Relaxed structures from a DFT study of a free-standing 0.44 nm diameter [100] nanowire of Pt (Fm-3m); 4 atoms per repeat

They can include metastable forms, forms that only their symmetry keeps from distorting, and reference structures, such as a clean host or a free molecule. Many lattices were held, and may come from another functional.

A wire (4 Pt atoms), relaxed in PBEsol:
4
Lattice="3.9171 0 0 0 13.8 0 0 -6.9 11.9512" pbc="T F F"
Pt 1.959 3.45 4.72
Pt 0 2.195 5.976
Pt 0 4.705 5.976
Pt 1.959 3.45 7.231

A wire (4 Pt atoms, net moment 2.2 μB), relaxed in PBEsol:
4
Lattice="3.9171 0 0 0 13.8 0 0 -6.9 11.9512" pbc="T F F"
Pt 1.959 3.45 4.718
Pt 0 2.192 5.976
Pt 0 4.708 5.976
Pt 1.959 3.45 7.233
